Relaxed surfaces of CaPbTe2 (R-3m)

Miller indices refer to the conventional cell with roughly a = 4.5 Å, c = 22.3 Å. A slab's termination, or an adsorbate's site, needn't be the most stable one. Unless it was free, the lattice is the bulk crystal's, which may come from another functional.

A (21-34) slab (8 Ca, 8 Pb and 16 Te atoms), relaxed in r2SCAN+rVV10:
32
Lattice="7.9282 0 0 2.5974 11.722 0 0 0 25.1071" pbc="T T F"
Te 8.023 10.482 7.443
Te 2.554 4.776 7.513
Pb 4.095 1.772 7.713
Ca 9.351 7.674 7.83
Te 6.628 2.858 8.895
Pb 4.962 5.841 9.043
Te 3.943 8.835 8.993
Ca 10.395 11.631 9.074
Pb 6.702 9.933 10.202
Te 2.562 1.199 10.294
Ca 1.311 4.134 10.286
Te 7.96 7.018 10.461
Pb 5.339 2.291 11.768
Ca 2.612 8.236 11.825
Te 3.862 5.292 11.871
Te 9.244 11.128 11.875
Te 7.962 3.507 13.236
Te 5.178 9.393 13.232
Ca 1.284 0.563 13.282
Pb 6.485 6.508 13.339
Te 3.864 1.781 14.646
Ca 2.585 4.665 14.821
Te 9.263 7.6 14.813
Pb 7.72 10.588 14.905
Ca 4.027 8.89 16.034
Pb 6.862 2.958 16.064
Te 10.479 11.686 16.114
Te 5.197 5.941 16.212
Ca 2.473 1.125 17.278
Pb 7.729 7.027 17.394
Te 1.342 4.023 17.594
Te 6.398 10.039 17.664

A (10-14) slab (7 Ca, 7 Pb and 14 Te atoms), relaxed in r2SCAN+rVV10 with the first 6 atoms held:
28
Lattice="4.538 0 0 0 9.1351 0 0 0 34.4145" pbc="T T F"
Te 0 4.481 14.028
Te 2.269 2.282 17.167
Ca 0 4.509 17.207
Te 2.269 6.736 17.247
Pb 0 9.076 17.207
Te 0 4.536 20.387
Te 0 4.681 7.498
Te 0 9.097 7.548
Pb 2.269 2.276 7.689
Ca 2.269 6.89 7.713
Pb 0 4.633 10.647
Ca 0 0.006 10.711
Te 2.269 2.245 10.75
Te 2.269 6.907 10.799
Te 0 0.024 13.932
Ca 2.269 2.257 13.999
Pb 2.269 6.797 14.031
Pb 2.269 2.22 20.383
Ca 2.269 6.76 20.415
Te 0 8.993 20.483
Te 2.269 2.111 23.615
Te 2.269 6.772 23.664
Ca 0 9.011 23.703
Pb 0 4.384 23.768
Ca 2.269 2.127 26.702
Pb 2.269 6.741 26.726
Te 0 4.336 26.916
Te 0 9.055 26.867
